Relaxed structures: Im-3m Na(110) on P-4m2 AlGaAs2(100) [zincblende (110)]

11 cells of Na(110) on 6 of AlGaAs2(100), with [1-13] along [011]; the film is strained by +0.1% and −0.2% in the plane and +0.2% along its normal. The learned potential PET-MAD placed the film on the substrate, for up to three pairs of terminations. DFT then relaxed up to 6 Å on each side of the interface, with the rest of the substrate held and the rest of the film rigid, and the same atoms of each slab alone.

The interface (Al36As72Ga36Na44), relaxed in r2SCAN+rVV10:
188
Lattice="3.9959 5.6719 0 -15.9836 11.3438 0 0 0 48" pbc="T T F"
As -0.009 1.241 7.365
As -8.001 6.913 7.365
As -4.005 6.913 7.365
As -0.009 6.913 7.365
As -11.997 12.585 7.365
As -8.001 12.585 7.365
Al -2.006 2.427 8.022
Al -9.998 8.099 8.022
Al -6.002 8.099 8.022
Al -2.007 8.099 8.022
Al -13.994 13.771 8.022
Al -9.998 13.771 8.022
Ga 0 0.022 9.512
Ga -7.992 5.694 9.512
Ga -3.996 5.694 9.512
Ga 0 5.694 9.512
Ga -11.988 11.365 9.512
Ga -7.992 11.366 9.512
As -5.995 4.26 9.604
As -1.999 4.26 9.604
As 1.997 4.26 9.604
As -13.987 9.932 9.604
As -9.991 9.932 9.604
As -5.995 9.932 9.604
As -0.003 1.405 11.579
Al -2 2.828 11.604
As -7.995 7.076 11.579
As -3.999 7.076 11.579
As -0.003 7.076 11.579
Al -9.992 8.499 11.604
Al -5.996 8.499 11.604
Al -2 8.499 11.604
As -11.991 12.748 11.579
As -7.995 12.748 11.579
Al -13.988 14.171 11.604
Al -9.992 14.171 11.604
Ga 0 0 13.59
As -1.998 4.251 13.59
As 1.998 4.251 13.59
Ga -7.992 5.672 13.59
Ga -3.996 5.672 13.59
Ga 0 5.672 13.59
As -9.99 9.923 13.59
As -5.994 9.923 13.59
As -1.998 9.923 13.59
Ga -11.988 11.344 13.59
Ga -7.992 11.344 13.59
As -9.99 15.595 13.59
As 0 1.421 15.588
Al -1.998 2.836 15.588
Al 1.998 2.836 15.588
As -7.992 7.093 15.588
As -3.996 7.093 15.588
As 0 7.093 15.588
Al -9.99 8.508 15.588
Al -5.994 8.508 15.588
Al -1.998 8.508 15.588
As -11.988 12.765 15.588
As -7.992 12.765 15.588
Al -9.99 14.18 15.588
Ga 0 0 17.586
As -1.998 4.251 17.586
As 1.998 4.251 17.586
Ga -7.992 5.672 17.586
Ga -3.996 5.672 17.586
Ga 0 5.672 17.586
As -9.99 9.923 17.586
As -5.994 9.923 17.586
As -1.998 9.923 17.586
Ga -11.988 11.344 17.586
Ga -7.992 11.344 17.586
As -9.99 15.595 17.586
As 0 1.421 19.584
Al -1.998 2.836 19.584
Al 1.998 2.836 19.584
As -7.992 7.093 19.584
As -3.996 7.093 19.584
As 0 7.093 19.584
Al -9.99 8.508 19.584
Al -5.994 8.508 19.584
Al -1.998 8.508 19.584
As -11.988 12.765 19.584
As -7.992 12.765 19.584
Al -9.99 14.18 19.584
Ga 0 0 21.582
As -1.998 4.251 21.582
As 1.998 4.251 21.582
Ga -7.992 5.672 21.582
Ga -3.996 5.672 21.582
Ga 0 5.672 21.582
As -9.99 9.923 21.582
As -5.994 9.923 21.582
As -1.998 9.923 21.582
Ga -11.988 11.344 21.582
Ga -7.992 11.344 21.582
As -9.99 15.595 21.582
As 0 1.421 23.58
Al -1.998 2.836 23.58
Al 1.998 2.836 23.58
As -7.992 7.093 23.58
As -3.996 7.093 23.58
As 0 7.093 23.58
Al -9.99 8.508 23.58
Al -5.994 8.508 23.58
Al -1.998 8.508 23.58
As -11.988 12.765 23.58
As -7.992 12.765 23.58
Al -9.99 14.18 23.58
As 1.979 4.238 25.589
As -1.975 4.259 25.573
Ga -3.993 5.655 25.558
Ga 0.008 5.692 25.576
As -10.009 9.903 25.596
As -5.989 9.909 25.59
As -2.013 9.92 25.589
Ga -12.003 11.33 25.565
Ga -7.997 11.316 25.555
Ga -4.003 11.345 25.566
As -9.991 15.561 25.603
Ga -11.99 16.985 25.56
As -7.998 7.076 27.546
As 0.016 7.137 27.526
As -0.011 1.416 27.602
Al -2.014 2.898 27.609
As -3.996 7.104 27.572
Al -9.975 8.515 27.626
Al -6.024 8.512 27.615
Al -1.976 8.54 27.616
As -12.017 12.711 27.558
As -7.991 12.737 27.586
Al -10.03 14.133 27.618
Al -13.969 14.172 27.596
Ga -3.985 5.239 29.129
Ga -8 10.855 29.138
Ga -11.983 16.513 29.118
As 1.876 4.208 29.64
As -1.853 4.272 29.652
Ga -7.982 5.895 29.723
Ga 0.072 6.019 29.729
As -10.105 9.808 29.722
As -5.906 9.784 29.725
As -2.049 9.811 29.736
As -9.975 15.382 29.735
Ga -12.114 11.538 29.759
Na -0.083 2.232 30.892
Na -2.276 7.047 31.151
Na -9.733 12.496 31.23
Na -6.297 12.756 31.156
Na -5.724 6.895 31.347
Na -3.659 3.109 31.539
Na -12.366 14.129 31.473
Na -7.985 9.16 31.758
Na -4.07 10.039 32.155
Na -12.403 10.063 32.191
Na 1.18 5.344 32.315
Na -2.015 5.732 34.553
Na -7.014 11.045 34.639
Na -5.386 4.256 34.686
Na -7.834 6.877 34.735
Na -12.066 16.215 34.667
Na 0.522 3.112 34.806
Na -4.6 8.173 34.842
Na -10.256 9.466 34.816
Na -12.82 12.184 34.81
Na -9.53 13.512 34.76
Na 1.26 7.444 34.934
Na 0.183 1.178 37.737
Na -2.36 3.756 37.737
Na 0.909 5.303 37.737
Na -4.903 6.335 37.737
Na -1.633 7.881 37.737
Na -7.446 8.913 37.737
Na -13.258 9.944 37.737
Na -4.176 10.46 37.737
Na -9.988 11.491 37.737
Na -6.719 13.038 37.737
Na -12.531 14.069 37.737
Na 0.546 3.245 40.699
Na -5.266 4.276 40.699
Na -1.996 5.823 40.699
Na -7.809 6.854 40.699
Na 1.273 7.37 40.699
Na -4.539 8.401 40.699
Na -10.351 9.432 40.699
Na -7.082 10.979 40.699
Na -12.894 12.01 40.699
Na -9.625 13.557 40.699
Na -12.168 16.135 40.699

The strained slab of Im-3m Na(110) alone (Na44), relaxed in r2SCAN+rVV10:
44
Lattice="3.9959 5.6719 0 -15.9836 11.3438 0 0 0 22.4" pbc="T T F"
Na 0.161 1.142 6.8
Na -2.377 3.797 6.787
Na 0.911 5.21 6.826
Na -4.989 6.344 6.801
Na -1.593 7.81 6.796
Na -7.461 8.946 6.817
Na -13.246 9.899 6.796
Na -4.148 10.366 6.826
Na -10.006 11.485 6.799
Na -6.676 12.973 6.811
Na -12.546 14.05 6.799
Na 0.53 3.204 9.723
Na -5.298 4.23 9.666
Na -2.019 5.794 9.737
Na -7.848 6.833 9.711
Na 1.249 7.343 9.696
Na -4.586 8.373 9.742
Na -10.389 9.43 9.709
Na -7.113 10.948 9.739
Na -12.903 11.988 9.688
Na -9.623 13.543 9.715
Na -12.209 16.111 9.709
Na 0.151 1.165 12.652
Na -2.392 3.743 12.652
Na 0.877 5.29 12.652
Na -4.935 6.322 12.652
Na -1.666 7.868 12.652
Na -7.478 8.9 12.652
Na -13.29 9.931 12.652
Na -4.208 10.446 12.652
Na -10.021 11.478 12.652
Na -6.751 13.025 12.652
Na -12.564 14.056 12.652
Na 0.514 3.232 15.613
Na -5.298 4.263 15.613
Na -2.029 5.81 15.613
Na -7.841 6.841 15.613
Na 1.241 7.357 15.613
Na -4.572 8.388 15.613
Na -10.384 9.419 15.613
Na -7.114 10.966 15.613
Na -12.927 11.997 15.613
Na -9.657 13.544 15.613
Na -12.2 16.122 15.613

The interface (Al36As72Ga36Na44), relaxed in r2SCAN+rVV10:
188
Lattice="3.9959 5.6719 0 -15.9836 11.3438 0 0 0 48" pbc="T T F"
As -2.001 4.082 7.329
As 1.995 4.082 7.329
As -9.993 9.754 7.329
As -5.997 9.754 7.329
As -2.001 9.754 7.329
As -9.993 15.426 7.329
Ga -3.999 5.254 8.021
Ga -0.003 5.254 8.021
Ga -11.991 10.925 8.021
Ga -7.995 10.925 8.021
Ga -3.999 10.925 8.021
Ga -11.991 16.597 8.021
Al -1.998 2.846 9.461
Al 1.998 2.846 9.461
Al -9.99 8.518 9.461
Al -5.994 8.518 9.461
Al -1.998 8.518 9.461
Al -9.99 14.19 9.461
As -0.002 1.431 9.578
As -7.994 7.103 9.578
As -3.998 7.103 9.578
As -0.002 7.103 9.578
As -11.99 12.775 9.578
As -7.994 12.775 9.578
As -1.995 4.216 11.533
As 2.001 4.216 11.533
As -9.987 9.888 11.533
As -5.991 9.888 11.533
As -1.995 9.888 11.533
As -9.987 15.56 11.533
Ga -3.992 5.653 11.576
Ga 0.003 5.654 11.576
Ga -11.984 11.325 11.576
Ga -7.988 11.325 11.576
Ga -3.992 11.325 11.576
Ga -11.984 16.997 11.576
As 0 1.421 13.555
Al -1.998 2.836 13.555
Al 1.998 2.836 13.555
As -7.992 7.093 13.555
As -3.996 7.093 13.555
As 0 7.093 13.555
Al -9.99 8.508 13.555
Al -5.994 8.508 13.555
Al -1.998 8.508 13.555
As -11.988 12.765 13.555
As -7.992 12.765 13.555
Al -9.99 14.18 13.555
Ga 0 0 15.553
As -1.998 4.251 15.553
As 1.998 4.251 15.553
Ga -7.992 5.672 15.553
Ga -3.996 5.672 15.553
Ga 0 5.672 15.553
As -9.99 9.923 15.553
As -5.994 9.923 15.553
As -1.998 9.923 15.553
Ga -11.988 11.344 15.553
Ga -7.992 11.344 15.553
As -9.99 15.595 15.553
As 0 1.421 17.551
Al -1.998 2.836 17.551
Al 1.998 2.836 17.551
As -7.992 7.093 17.551
As -3.996 7.093 17.551
As 0 7.093 17.551
Al -9.99 8.508 17.551
Al -5.994 8.508 17.551
Al -1.998 8.508 17.551
As -11.988 12.765 17.551
As -7.992 12.765 17.551
Al -9.99 14.18 17.551
Ga 0 0 19.549
As -1.998 4.251 19.549
As 1.998 4.251 19.549
Ga -7.992 5.672 19.549
Ga -3.996 5.672 19.549
Ga 0 5.672 19.549
As -9.99 9.923 19.549
As -5.994 9.923 19.549
As -1.998 9.923 19.549
Ga -11.988 11.344 19.549
Ga -7.992 11.344 19.549
As -9.99 15.595 19.549
As 0 1.421 21.547
Al -1.998 2.836 21.547
Al 1.998 2.836 21.547
As -7.992 7.093 21.547
As -3.996 7.093 21.547
As 0 7.093 21.547
Al -9.99 8.508 21.547
Al -5.994 8.508 21.547
Al -1.998 8.508 21.547
As -11.988 12.765 21.547
As -7.992 12.765 21.547
Al -9.99 14.18 21.547
Ga 0 0 23.544
As -1.998 4.251 23.544
As 1.998 4.251 23.544
Ga -7.992 5.672 23.544
Ga -3.996 5.672 23.544
Ga 0 5.672 23.544
As -9.99 9.923 23.544
As -5.994 9.923 23.544
As -1.998 9.923 23.544
Ga -11.988 11.344 23.544
Ga -7.992 11.344 23.544
As -9.99 15.595 23.544
As 0.01 1.441 25.527
Al -2.003 2.824 25.514
As -3.995 7.117 25.521
Al -6.013 8.503 25.536
Al -1.981 8.504 25.527
As -8 12.763 25.549
Al -13.956 14.178 25.544
As -8.008 7.071 25.561
As -0.001 7.066 25.555
Al -9.999 8.511 25.56
As -11.982 12.737 25.555
Al -10.005 14.182 25.557
Ga 0 0.047 27.536
As 2.043 4.237 27.541
As -5.964 4.258 27.49
As -2.04 4.296 27.505
Ga 0.043 5.624 27.549
Ga -4.035 5.753 27.544
As -9.992 9.9 27.568
As -6.039 9.912 27.555
Ga -11.999 11.329 27.577
Ga -3.998 11.298 27.556
Ga -8.042 11.375 27.578
As -10.019 15.6 27.561
Al -2.083 2.391 28.967
Al -6.008 8.121 29.211
As 0.023 1.495 29.597
As -3.874 7.069 29.627
Al -9.966 8.502 29.621
Al -1.897 8.614 29.555
As -12.018 12.657 29.618
As -7.995 12.734 29.597
Al -10.042 14.149 29.572
As -8.028 6.862 29.693
As -0.053 6.913 29.666
Al -13.896 14.303 29.673
Na -0.48 4.167 31.089
Na -14.151 11.29 31.128
Na -9.902 11.267 31.201
Na -4.119 9.768 31.283
Na 2.276 5.732 31.398
Na -5.162 5.393 31.519
Na -6.285 12.005 31.84
Na -7.722 8.658 32.016
Na -12.133 8.971 31.951
Na -1.781 7.251 32.162
Na -11.957 14.04 32.151
Na 0.816 2.79 34.325
Na -4.527 7.909 34.627
Na 1.314 6.973 34.719
Na -5.211 3.817 34.845
Na -1.898 5.166 34.847
Na -7.712 6.273 34.755
Na -10.104 8.955 34.807
Na -12.656 11.501 34.803
Na -9.474 13.068 34.831
Na -6.925 10.528 34.914
Na -11.954 15.9 34.909
Na 0.311 0.716 37.756
Na -2.232 3.294 37.756
Na 1.038 4.841 37.756
Na -4.774 5.872 37.756
Na -1.505 7.419 37.756
Na -7.317 8.45 37.756
Na -13.13 9.481 37.756
Na -4.048 9.997 37.756
Na -9.86 11.028 37.756
Na -6.591 12.575 37.756
Na -12.403 13.606 37.756
Na 0.675 2.782 40.717
Na -5.138 3.813 40.717
Na -1.868 5.36 40.717
Na -7.68 6.392 40.717
Na 1.401 6.907 40.717
Na -4.411 7.939 40.717
Na -10.223 8.97 40.717
Na -6.954 10.517 40.717
Na -12.766 11.548 40.717
Na -9.497 13.095 40.717
Na -12.04 15.673 40.717
